Relaxed structures from a DFT study of Mn substituting for Al at the (211) twin boundary in θ-CuAl2

They can include metastable forms and reference structures, such as a clean host or a free molecule. Learned potentials proposed many of the starting structures, and made any amorphous part.

A slab (Al95Cu48Mn, net moment 3.9 μB), relaxed in r2SCAN with the first 24 atoms held:
144
Lattice="6.8402 -4.8015 0 1.689 9.603 0 0 0 39.64" pbc="T T F"
Cu 1.571 2.317 17.955
Cu 2.416 7.118 17.955
Al 5.417 0.649 18.338
Al 6.262 5.45 18.338
Al 0.703 0.057 18.611
Al 1.547 4.858 18.611
Al 2.96 -1.743 18.666
Al 3.805 3.059 18.666
Al 6.166 -2.003 18.966
Al 7.01 2.799 18.966
Cu 3.075 0.682 19.226
Cu 3.92 5.484 19.226
Cu 1.445 2.041 20.403
Cu 2.289 6.843 20.403
Al 4.431 -0.789 20.708
Al 5.276 4.013 20.708
Al 5.963 -3.666 20.989
Al 6.808 1.135 20.989
Al 1.511 -0.405 21.178
Al 2.356 4.396 21.178
Al 3.778 1.839 21.382
Al 4.623 6.64 21.382
Cu 6.763 -1.296 21.505
Cu 7.607 3.505 21.505
Cu 6.271 -1.975 6.478
Cu 7.116 2.827 6.478
Al 3.359 1.127 6.885
Al 4.204 5.928 6.886
Al 6.203 0.475 6.982
Al 7.048 5.276 6.983
Al 1.705 3.534 7.055
Al 2.551 8.335 7.054
Al 4.051 -1.525 7.245
Al 4.896 3.276 7.246
Cu 0.912 1.219 7.473
Cu 1.756 6.02 7.473
Cu 2.389 -0.259 8.721
Cu 3.234 4.543 8.721
Al 6.266 -2.082 8.969
Al 7.11 2.719 8.968
Al 4.765 0.568 9.3
Al 5.609 5.369 9.301
Al 2.396 2.202 9.425
Al 3.24 7.003 9.425
Al 0.068 0.074 9.655
Al 0.913 4.876 9.655
Cu 3.916 -1.747 9.847
Cu 4.76 3.054 9.848
Cu 5.396 -3.219 11.071
Cu 6.24 1.583 11.072
Al 2.409 -0.238 11.269
Al 3.253 4.564 11.269
Al 0.891 2.425 11.591
Al 1.736 7.227 11.591
Al 5.387 -0.747 11.685
Al 6.231 4.054 11.686
Al 3.903 1.905 11.992
Al 4.747 6.705 11.992
Cu 0.053 0.095 12.217
Cu 0.897 4.897 12.218
Cu 2.396 3.427 13.383
Cu 3.241 8.228 13.382
Al 5.398 -3.161 13.615
Al 6.243 1.64 13.615
Al 3.895 -0.515 13.93
Al 4.74 4.287 13.931
Al 1.565 1.103 13.999
Al 2.41 5.905 13.999
Al 6.888 -1.028 14.344
Al 7.733 3.774 14.345
Cu 3.903 1.956 14.552
Cu 4.748 6.757 14.552
Cu 5.387 0.509 15.748
Cu 6.231 5.311 15.749
Al 2.401 3.474 15.912
Al 3.246 8.275 15.912
Al 6.879 -3.412 16.192
Al 7.723 1.389 16.193
Al 4.513 -1.815 16.405
Al 5.357 2.987 16.405
Al 3.059 0.781 16.673
Al 3.904 5.583 16.673
Cu 6.894 -0.93 16.895
Cu 7.739 3.871 16.895
Cu 5.306 0.255 22.735
Cu 6.152 5.056 22.738
Al 1.433 2.009 22.945
Al 2.283 6.813 22.947
Al 5.287 -2.231 23.384
Al 2.979 -0.618 23.354
Al 6.135 2.569 23.389
Al 3.829 4.187 23.354
Al 7.614 -0.131 23.683
Al 8.459 4.67 23.695
Cu 3.784 1.708 23.921
Cu 4.629 6.513 23.925
Cu 2.274 3.172 25.071
Cu 3.118 7.973 25.086
Al 5.285 0.169 25.286
Al 6.125 4.976 25.295
Al 6.781 -2.485 25.609
Al 7.626 2.322 25.618
Al 2.279 0.705 25.734
Al 3.133 5.508 25.744
Al 3.784 -1.95 26.031
Al 4.632 2.843 26.014
Cu 7.624 -0.155 26.23
Cu 8.461 4.642 26.251
Cu 5.288 -3.487 27.414
Cu 6.139 1.306 27.415
Al 2.282 3.124 27.629
Al 3.132 7.93 27.653
Al 3.782 0.467 27.945
Al 6.122 -1.16 28.031
Al 4.639 5.261 27.969
Al 6.957 3.637 28.063
Al 0.802 0.986 28.363
Al 1.645 5.779 28.363
Cu 4.618 2.791 28.527
Cu 3.789 -1.994 28.565
Cu 2.314 -0.531 29.804
Cu 3.139 4.275 29.758
Al 5.324 -3.489 29.987
Al 6.18 1.363 29.999
Al 0.786 3.444 30.2
Al 1.615 8.235 30.243
Al 3.194 1.817 30.321
Al 4.046 6.553 30.34
Al 4.702 -0.837 30.64
Mn 5.569 3.963 30.66
Cu 0.818 0.991 30.913
Cu 1.667 5.768 30.927
Cu 6.174 -2.344 32.174
Cu 7.082 2.438 32.234
Al 2.477 -0.248 32.387
Al 3.384 4.506 32.359
Al 6.999 -0.036 32.609
Al 4.676 1.744 32.601
Al 7.862 4.761 32.623
Al 5.488 6.483 32.645
Al 1.787 2.401 32.741
Al 2.681 7.144 32.77
Cu 4.696 -0.718 33.126
Cu 5.59 4.06 33.214

A slab (Al95Cu48Mn, net moment 4 μB), relaxed in r2SCAN with the first 24 atoms held:
144
Lattice="6.8402 -4.8015 0 1.689 9.603 0 0 0 39.64" pbc="T T F"
Cu 1.571 2.317 17.955
Cu 2.416 7.118 17.955
Al 5.417 0.649 18.338
Al 6.262 5.45 18.338
Al 0.703 0.057 18.611
Al 1.547 4.858 18.611
Al 2.96 -1.743 18.666
Al 3.805 3.059 18.666
Al 6.166 -2.003 18.966
Al 7.01 2.799 18.966
Cu 3.075 0.682 19.226
Cu 3.92 5.484 19.226
Cu 1.445 2.041 20.403
Cu 2.289 6.843 20.403
Al 4.431 -0.789 20.708
Al 5.276 4.013 20.708
Al 5.963 -3.666 20.989
Al 6.808 1.135 20.989
Al 1.511 -0.405 21.178
Al 2.356 4.396 21.178
Al 3.778 1.839 21.382
Al 4.623 6.64 21.382
Cu 6.763 -1.296 21.505
Cu 7.607 3.505 21.505
Cu 6.271 -1.974 6.478
Cu 7.115 2.828 6.478
Al 3.358 1.128 6.885
Al 4.203 5.93 6.886
Al 6.202 0.477 6.981
Al 7.046 5.278 6.983
Al 1.705 3.535 7.054
Al 2.549 8.336 7.054
Al 4.051 -1.524 7.246
Al 4.895 3.277 7.246
Cu 0.91 1.22 7.473
Cu 1.755 6.021 7.472
Cu 2.388 -0.258 8.721
Cu 3.233 4.543 8.721
Al 6.265 -2.082 8.969
Al 7.109 2.719 8.968
Al 4.764 0.569 9.3
Al 5.608 5.37 9.302
Al 2.395 2.202 9.425
Al 3.239 7.004 9.425
Al 0.067 0.075 9.654
Al 0.912 4.877 9.654
Cu 3.915 -1.746 9.848
Cu 4.759 3.055 9.848
Cu 5.394 -3.218 11.072
Cu 6.239 1.583 11.072
Al 2.407 -0.237 11.269
Al 3.252 4.564 11.269
Al 0.89 2.426 11.591
Al 1.735 7.228 11.591
Al 5.386 -0.746 11.686
Al 6.23 4.055 11.686
Al 3.902 1.905 11.992
Al 4.746 6.707 11.992
Cu 0.052 0.096 12.217
Cu 0.897 4.897 12.218
Cu 2.396 3.427 13.382
Cu 3.24 8.228 13.382
Al 5.397 -3.161 13.615
Al 6.242 1.64 13.616
Al 3.894 -0.515 13.931
Al 4.739 4.287 13.931
Al 1.565 1.103 13.999
Al 2.409 5.905 13.999
Al 6.887 -1.027 14.344
Al 7.732 3.775 14.344
Cu 3.902 1.956 14.552
Cu 4.747 6.758 14.552
Cu 5.386 0.509 15.749
Cu 6.231 5.311 15.748
Al 2.401 3.474 15.912
Al 3.245 8.275 15.912
Al 6.879 -3.412 16.192
Al 7.722 1.389 16.193
Al 4.513 -1.815 16.406
Al 5.357 2.987 16.405
Al 3.058 0.781 16.673
Al 3.904 5.582 16.673
Cu 6.893 -0.931 16.895
Cu 7.738 3.871 16.896
Cu 5.307 0.253 22.738
Cu 6.152 5.056 22.74
Al 1.437 2.013 22.945
Al 2.282 6.813 22.947
Al 5.29 -2.233 23.386
Al 2.983 -0.618 23.353
Al 6.134 2.567 23.385
Al 3.829 4.184 23.352
Al 7.616 -0.129 23.691
Al 8.461 4.672 23.688
Cu 3.784 1.709 23.921
Cu 4.63 6.512 23.924
Cu 2.277 3.173 25.078
Cu 3.12 7.973 25.079
Al 5.287 0.174 25.293
Al 6.125 4.975 25.293
Al 6.78 -2.479 25.616
Al 7.623 2.319 25.616
Al 2.282 0.707 25.734
Al 3.127 5.508 25.735
Al 3.789 -1.95 26.029
Al 4.635 2.846 26.023
Cu 7.625 -0.153 26.244
Cu 8.467 4.643 26.241
Cu 5.286 -3.491 27.417
Cu 6.132 1.312 27.43
Al 2.29 3.131 27.64
Al 3.136 7.926 27.644
Al 3.78 0.46 27.938
Al 6.127 -1.159 28.046
Al 6.969 3.64 28.047
Al 4.634 5.271 27.956
Al 0.8 0.986 28.347
Al 1.645 5.787 28.373
Cu 3.795 -1.999 28.577
Cu 4.629 2.796 28.563
Cu 2.301 -0.533 29.79
Cu 3.16 4.274 29.784
Al 5.302 -3.504 29.991
Al 6.172 1.307 30.002
Al 0.78 3.455 30.221
Al 1.638 8.227 30.221
Al 3.117 1.787 30.283
Al 4.026 6.576 30.329
Al 4.665 -0.837 30.687
Al 5.523 3.926 30.672
Cu 0.777 0.985 30.872
Cu 1.67 5.753 30.944
Cu 6.18 -2.339 32.178
Cu 7.048 2.486 32.162
Al 2.445 -0.238 32.408
Al 3.364 4.516 32.405
Al 6.853 0.046 32.579
Mn 4.542 1.767 32.552
Al 7.94 4.772 32.648
Al 1.772 2.391 32.727
Al 5.471 6.55 32.667
Al 2.649 7.164 32.746
Cu 5.63 4.15 33.142
Cu 4.645 -0.76 33.165
